Relaxed structures from a DFT study of interstitial C near the interface of SiO2 on 4H-SiC(1-100)

They can include metastable forms and reference structures, such as a clean host or a free molecule. Learned potentials proposed many of the starting structures, and made any amorphous part.

A periodic cell (C161H8O138Si224, charge +1, net moment 1 μB), relaxed in HSE06:
531
Lattice="12.3112 10.0772 0 -12.3112 10.0772 0 -0.1149 0.7693 25.09" pbc="T T T"
Si -4.683 5.169 0.195
Si 4.534 5.281 0.183
C -4.541 7.074 0.205
C 7.771 7.074 0.209
C -7.698 7.195 0.164
C 1.496 7.186 0.245
C 4.614 7.195 0.162
H -9.267 10.032 0.19
H 3.041 10.032 0.183
Si -4.681 15.246 0.201
Si 4.531 15.359 0.184
Si 1.485 5.296 0.323
Si 1.485 15.373 0.329
C 1.497 17.262 0.254
Si -1.56 5.146 0.364
C -1.564 7.038 0.376
Si -1.557 15.225 0.37
C -1.563 17.116 0.381
Si 3.034 2.788 1.135
C -3.156 4.544 1.141
Si -9.247 7.764 1.14
Si -6.14 7.773 1.062
Si 3.063 7.765 1.133
Si 6.172 7.774 1.06
Si 6.101 12.772 1.149
Si 3.031 12.866 1.132
C -3.154 14.621 1.145
C -6.231 14.656 1.064
C 6.079 14.657 1.062
Si -3.121 2.699 1.24
Si -0.009 2.651 1.172
C -0.006 4.537 1.182
C 3.041 4.681 1.194
Si -3.092 7.759 1.207
Si -0.026 7.762 1.189
Si 9.22 7.76 1.21
C -9.261 9.632 1.213
C -0.073 9.641 1.209
C 3.049 9.634 1.207
C -6.138 9.657 1.177
C -3.115 9.655 1.198
C 6.174 9.658 1.173
C 9.199 9.656 1.197
Si -0.013 12.729 1.174
Si -6.21 12.771 1.154
Si -3.122 12.776 1.244
C -0.006 14.615 1.19
C 3.04 14.759 1.197
Si -0.024 17.839 1.195
C -0.069 19.718 1.212
C 1.536 2.089 2.044
Si -7.712 10.283 2.035
Si 1.504 10.275 2.049
Si 4.598 10.284 2.028
C -7.755 12.182 2.019
C 1.533 12.168 2.041
C 4.555 12.183 2.012
C -1.562 2.083 2.084
Si -10.805 10.274 2.054
Si -4.642 10.27 2.103
Si -1.585 10.266 2.108
Si 7.671 10.271 2.099
Si 10.73 10.266 2.108
C -4.675 12.166 2.085
C -1.566 12.16 2.088
C 7.638 12.167 2.078
Si -6.198 5.221 2.88
Si -3.13 5.216 2.921
Si -0.028 5.204 2.949
Si 6.114 5.221 2.879
C -6.159 7.12 2.861
C -0.024 7.105 2.948
C 3.057 7.143 2.923
C 6.153 7.121 2.86
Si -3.127 15.293 2.924
C 3.059 17.22 2.929
Si 3.048 5.256 2.952
C -3.102 7.111 2.957
Si -0.024 15.281 2.958
Si 3.049 15.333 2.956
C -3.099 17.188 2.959
C -0.021 17.182 2.955
Si -1.566 2.708 3.84
Si 1.518 2.709 3.823
C -4.666 4.599 3.808
C -1.583 4.595 3.82
C 1.51 4.599 3.837
C 4.59 4.604 3.809
Si -4.646 7.739 3.816
Si -1.563 7.736 3.84
Si 7.667 7.741 3.813
Si -7.703 7.756 3.789
Si 1.514 7.752 3.822
Si 4.607 7.758 3.781
C -10.806 9.639 3.834
C -7.711 9.645 3.817
C 1.502 9.64 3.827
C 4.598 9.646 3.809
Si -7.736 12.791 3.807
Si -4.658 12.788 3.84
Si -1.569 12.784 3.845
Si 1.516 12.789 3.82
Si 4.573 12.793 3.8
Si 7.654 12.789 3.833
C -4.664 14.675 3.808
C -1.582 14.672 3.825
C 4.588 14.683 3.812
Si -1.559 17.813 3.842
Si 1.518 17.828 3.831
C -4.641 9.628 3.859
C -1.575 9.625 3.865
C 7.672 9.628 3.854
C 10.74 9.624 3.864
C 1.515 14.678 3.85
Si -0.027 0.188 4.727
C -0.026 2.085 4.716
Si -9.258 10.264 4.706
Si -6.184 10.269 4.717
Si -3.108 10.263 4.742
Si -0.03 10.266 4.723
Si 3.049 10.268 4.696
Si 6.127 10.271 4.706
Si 9.207 10.265 4.736
C -9.26 12.16 4.712
C -6.197 12.163 4.707
C -3.114 12.161 4.733
C -0.028 12.163 4.715
C 3.046 12.164 4.702
C 6.114 12.164 4.693
C 9.203 12.162 4.721
Si -4.655 5.231 5.587
Si -1.58 5.23 5.594
Si 1.495 5.23 5.599
Si 4.588 5.234 5.577
C -7.713 7.13 5.579
C -4.646 7.123 5.595
C -1.569 7.121 5.613
C 1.507 7.125 5.604
C 4.597 7.13 5.572
C 7.669 7.124 5.592
Si -4.65 15.31 5.582
Si -1.572 15.307 5.597
Si 1.507 15.309 5.62
Si 4.588 15.31 5.585
C -1.564 17.197 5.615
C 1.513 17.203 5.615
Si -0.036 2.71 6.483
C -3.11 4.601 6.482
C -0.048 4.6 6.492
C 3.039 4.597 6.465
Si -9.251 7.747 6.486
Si -6.179 7.75 6.476
Si -3.108 7.749 6.491
Si -0.035 7.747 6.497
Si 3.053 7.752 6.468
Si 6.133 7.755 6.463
C -9.261 9.637 6.489
C -6.179 9.639 6.491
C -3.103 9.639 6.514
C -0.033 9.634 6.498
C 3.045 9.639 6.475
C 6.131 9.64 6.479
C 9.213 9.638 6.506
Si -9.267 12.784 6.478
Si -6.187 12.788 6.471
Si -3.107 12.787 6.503
Si -0.036 12.789 6.483
Si 3.041 12.79 6.469
Si 6.123 12.79 6.456
Si 9.208 12.789 6.49
C -6.187 14.676 6.465
C -3.108 14.677 6.483
C -0.044 14.678 6.5
C 3.051 14.68 6.499
C 6.118 14.676 6.467
Si -3.103 17.829 6.485
Si -0.03 17.824 6.503
C -0.03 19.712 6.503
Si 4.587 10.273 7.343
C 4.587 12.164 7.324
C -1.563 2.092 7.396
C 1.497 2.083 7.362
Si -10.805 10.265 7.377
Si -7.72 10.264 7.362
Si -4.644 10.272 7.381
Si -1.561 10.269 7.394
Si 1.504 10.268 7.369
Si 7.67 10.276 7.364
Si 10.75 10.271 7.396
C -7.714 12.16 7.356
C -4.658 12.17 7.386
C -1.563 12.169 7.398
C 1.495 12.162 7.355
C 7.661 12.165 7.35
Si 3.015 5.232 8.222
C -6.171 7.123 8.247
C 6.142 7.131 8.239
Si -6.189 15.321 8.218
Si -3.094 15.316 8.249
Si 6.117 15.306 8.233
Si -3.112 5.232 8.259
Si -0.065 5.228 8.271
C -3.109 7.127 8.268
C -0.045 7.121 8.282
C 3.051 7.125 8.254
Si -0.049 15.308 8.278
Si 3.052 15.305 8.283
C -3.102 17.207 8.264
C -0.04 17.2 8.289
C 3.062 17.203 8.277
Si 1.479 2.7 9.124
C -4.662 4.598 9.095
C 1.475 4.592 9.135
C 4.565 4.601 9.076
Si -7.689 7.738 9.147
Si 1.503 7.748 9.141
Si 4.611 7.759 9.11
Si 7.676 7.776 9.13
C -7.71 9.632 9.135
C 1.498 9.633 9.149
C 4.592 9.632 9.109
C 7.678 9.65 9.138
Si -7.722 12.789 9.107
Si 1.485 12.779 9.12
Si 4.59 12.786 9.075
Si 7.658 12.788 9.117
C -4.645 14.692 9.109
C 1.485 14.668 9.149
Si -1.566 2.716 9.181
C -1.594 4.607 9.206
Si -1.586 7.748 9.178
Si -4.643 7.752 9.152
C -10.811 9.632 9.159
C -4.638 9.646 9.158
C -1.555 9.638 9.174
C 10.755 9.641 9.178
Si -4.644 12.802 9.155
Si -1.554 12.791 9.18
C -1.587 14.684 9.208
C 4.604 14.675 9.167
Si -1.581 17.831 9.18
Si 1.51 17.822 9.154
C -9.264 12.126 9.924
C 3.049 12.129 9.905
Si -9.256 10.226 10.012
Si 3.055 10.236 9.997
Si -6.183 10.275 10.017
Si -3.09 10.266 10.044
Si 6.124 10.269 9.988
Si 9.215 10.283 10.043
C 6.105 12.149 9.954
C -3.111 12.153 10.019
C 9.191 12.161 10.017
C -0.019 2.099 10.106
Si -0.024 10.271 10.08
C -6.191 12.201 10.072
C -0.015 12.176 10.103
Si -0.025 20.348 10.085
Si -4.674 5.23 10.84
Si 4.467 5.28 10.788
Si -4.586 15.414 10.814
Si 1.444 5.235 10.902
C -7.65 7.114 10.932
C -4.636 7.132 10.933
C 1.508 7.125 10.921
C 4.638 7.143 10.893
C 7.694 7.191 10.924
Si 1.474 15.309 10.916
C 1.507 17.198 10.931
Si -1.61 5.252 11.011
C -1.604 7.142 10.981
Si -1.586 15.325 11.011
Si 4.641 15.294 10.978
C -1.607 17.223 10.988
Si -9.299 12.768 11.617
Si 3.03 12.775 11.603
C -6.234 14.89 11.591
C 3.005 4.585 11.716
Si 6.061 12.752 11.706
C 3.024 14.663 11.738
C -3.206 4.562 11.781
Si 3.09 7.717 11.756
Si -6.138 7.79 11.834
Si -0.04 7.76 11.799
Si 6.167 7.808 11.832
C -9.251 9.556 11.79
C 3.069 9.579 11.778
C -6.177 9.68 11.779
C -3.073 9.669 11.831
C 6.13 9.674 11.758
C 9.222 9.709 11.839
Si -3.086 12.737 11.775
Si 9.198 12.762 11.788
C -3.195 14.623 11.818
Si -0.037 17.832 11.812
Si 3.097 17.761 11.769
Si -0.029 2.753 11.918
C -0.064 4.647 11.92
Si -3.134 7.796 11.866
C -0.017 9.622 11.875
Si -6.262 12.601 11.911
Si -0.011 12.822 11.918
C 6.199 14.624 11.851
C -0.055 14.718 11.931
Si -3.123 17.922 11.87
C -0.023 19.7 11.882
Si 4.583 10.284 12.643
C -7.865 12.118 12.648
C 1.611 12.124 12.649
C 4.507 12.17 12.582
C 7.594 12.192 12.633
C -1.586 2.094 12.708
C 1.592 2.053 12.661
Si -10.752 10.218 12.692
Si -7.75 10.226 12.678
Si 1.568 10.219 12.684
Si -4.629 10.265 12.673
Si 7.642 10.325 12.672
C -4.621 12.135 12.742
C -1.572 12.152 12.705
Si -1.539 10.277 12.793
Si 10.763 10.304 12.787
C -6.041 14.362 12.771
O -3.627 4.931 13.136
O 3.295 6.93 13.197
O -3.386 14.919 13.242
O 3.268 16.998 13.222
O -0.089 7.101 13.298
O -0.098 17.166 13.309
Si 2.984 5.349 13.421
Si 2.974 15.409 13.443
O -5.923 7.482 13.456
O -3.336 7.539 13.495
O 6.392 7.458 13.457
Si 7.142 14.516 13.517
O -3.346 17.616 13.486
Si 0.069 5.508 13.607
Si 0.065 15.574 13.627
H -1.65 2.484 13.732
H -1.641 12.537 13.73
O 2.114 12.604 13.926
O 7.302 12.904 13.868
O 2.072 2.539 13.951
H 4.62 9.825 14.046
Si -4.687 14.256 13.989
H -7.691 9.765 14.077
O -4.535 12.633 14.109
Si 3.753 12.858 14.116
O 1.561 5.262 14.158
O -10.56 9.724 14.221
O -4.689 9.683 14.187
O 1.742 9.685 14.202
O 7.601 9.695 14.178
Si -8.61 12.859 14.164
O 1.551 15.325 14.188
O 3.984 4.406 14.302
Si -4.646 8.056 14.337
Si 7.663 8.072 14.338
O 3.989 14.482 14.313
O -1.475 9.826 14.366
O 10.839 9.845 14.354
O -0.915 5.088 14.81
O -0.925 15.146 14.826
O -5.691 5.104 14.854
O -5.186 15.02 15.278
O -8.131 12.187 15.52
O 4.184 12.167 15.48
Si 1.78 8.97 15.649
O 2.81 7.707 15.73
O 2.815 17.823 15.746
Si 1.783 19.079 15.666
O -4.65 7.795 15.928
O 7.699 7.794 15.935
O 0.251 8.51 15.947
Si -1.114 9.393 15.895
O 0.256 18.604 15.941
Si -1.092 19.509 15.879
Si -0.96 4.683 16.378
O 5.114 6.362 16.37
Si -1.035 14.719 16.384
Si 6.103 15.229 16.384
O -1.266 3.098 16.46
O -7.22 6.416 16.467
O -1.315 13.126 16.455
O -2.347 8.644 16.588
Si -6.134 15.229 16.593
O -2.33 18.786 16.577
O 2.311 10.068 16.723
Si -8.311 7.527 16.845
Si 4.029 7.49 16.795
O -10.013 10.097 16.752
O -0.8 10.661 16.823
O 11.565 10.707 16.782
Si 4.172 12.912 16.919
O 4.655 8.994 17.045
Si -8.109 12.916 16.967
O -6.795 13.826 17.025
O 5.452 13.87 16.966
O -2.34 15.429 17.016
O 2.982 3.88 17.133
O 0.468 4.938 17.139
O -2.175 5.439 17.101
O -7.678 9.026 17.111
O 2.915 13.915 17.099
O -4.877 5.235 17.241
Si -3.795 8.334 17.239
Si 8.559 8.357 17.243
O 0.368 14.979 17.19
Si -0.582 2.039 17.473
Si -0.63 12.083 17.488
O 0.964 2.439 17.712
Si -8.72 10.139 17.739
Si 3.622 10.116 17.686
O 0.917 12.48 17.718
O -5.069 15.487 17.738
Si 1.546 3.943 17.855
O 4.184 11.623 17.907
Si 1.495 13.987 17.852
Si -3.513 5.512 18.008
O -4.511 9.626 17.963
O 7.8 9.623 17.965
O -8.135 11.637 17.957
Si -3.514 15.629 18.123
O 3.335 7.054 18.195
O 3.261 17.179 18.225
O -3.642 7.12 18.333
O -3.484 17.256 18.357
O -1.244 2.131 18.933
O -1.281 12.208 18.952
O -3.433 4.35 19.15
O -9.131 9.584 19.202
O 3.228 9.551 19.15
O -3.314 14.441 19.224
O 1.808 4.34 19.392
O 1.791 14.397 19.382
Si 3.364 7.977 19.533
Si -4.281 10.197 19.503
Si 8.021 10.197 19.506
Si -8.974 8.007 19.569
O -2.713 9.779 19.635
O 9.593 9.796 19.643
O -4.401 11.862 19.786
O 7.884 11.855 19.787
O 4.827 7.743 20.161
O -7.493 7.774 20.155
O -0.606 8.15 20.348
Si 8.553 13.319 20.319
O 2.089 7.587 20.418
Si -3.724 13.311 20.355
O -0.608 18.242 20.365
Si -1.024 2.16 20.537
O -5.296 9.313 20.465
O 7.011 9.303 20.464
O 2.088 17.676 20.477
Si -1.022 12.221 20.553
Si -1.627 9.362 20.752
Si -1.634 19.454 20.761
Si 1.208 4.34 20.892
Si 1.2 14.415 20.886
O 0.198 3.087 21.027
O -0.755 10.701 21.049
O 0.197 13.157 21.032
O -2.406 2.788 21.086
O 0.402 5.74 21.079
Si 0.63 7.345 21.061
Si -6.201 8.072 21.073
Si 6.115 8.058 21.076
O 11.537 10.723 21.059
O -2.398 12.825 21.146
O 0.392 15.816 21.07
Si 0.616 17.422 21.084
O -5.38 6.68 21.256
O 6.946 6.673 21.261
O 7.785 14.259 21.438
O -4.516 14.251 21.454
O 2.438 4.141 21.961
O -2.618 8.964 21.955
O 9.685 8.967 21.96
O 2.431 14.227 21.956
Si -4.514 5.645 22.171
Si -4.504 15.718 22.182
O -3.076 6.423 22.363
O -3.067 16.498 22.374
O -6.822 8.362 22.531
O 5.492 8.351 22.531
O 0.656 7.914 22.559
O 0.634 17.977 22.588
Si -2.931 7.885 23.08
O -9.372 8.978 23.137
O 2.945 8.987 23.136
Si -2.931 17.964 23.086
Si 2.747 4.508 23.506
Si 2.741 14.59 23.503
Si -7.833 8.938 23.625
Si 4.483 8.937 23.622
O -4.998 5.468 23.723
Si 1.414 8.802 23.652
O -11.543 10.304 23.706
O 0.765 10.307 23.704
O -4.994 15.543 23.73
Si 1.411 18.873 23.661
O 4.096 5.419 23.768
O -7.34 10.499 23.76
O 4.98 10.497 23.753
O 4.09 15.5 23.768
O 1.464 5.422 23.919
O -4.3 8.239 23.924
O 8.008 8.236 23.927
O -1.818 10.947 23.916
O 10.499 10.949 23.916
O -4.662 10.981 23.883
O 7.655 10.981 23.881
O 1.458 15.5 23.923
H -1.626 5.498 24.044
O -1.656 8.109 24.061
H -1.619 15.576 24.051
O -1.66 18.193 24.068
Si -0.324 1.038 24.584
O 2.863 3.266 24.583
Si -0.329 11.117 24.583
Si -6.136 11.199 24.574
Si 6.18 11.199 24.57
Si -3.24 11.287 24.622
Si 9.076 11.288 24.622
O 2.859 13.346 24.579
O -0.087 2.654 24.787
O -0.095 12.733 24.788
O -6.349 12.805 24.768
O 5.965 12.805 24.763
O -3.229 12.906 24.836
O 9.087 12.907 24.832
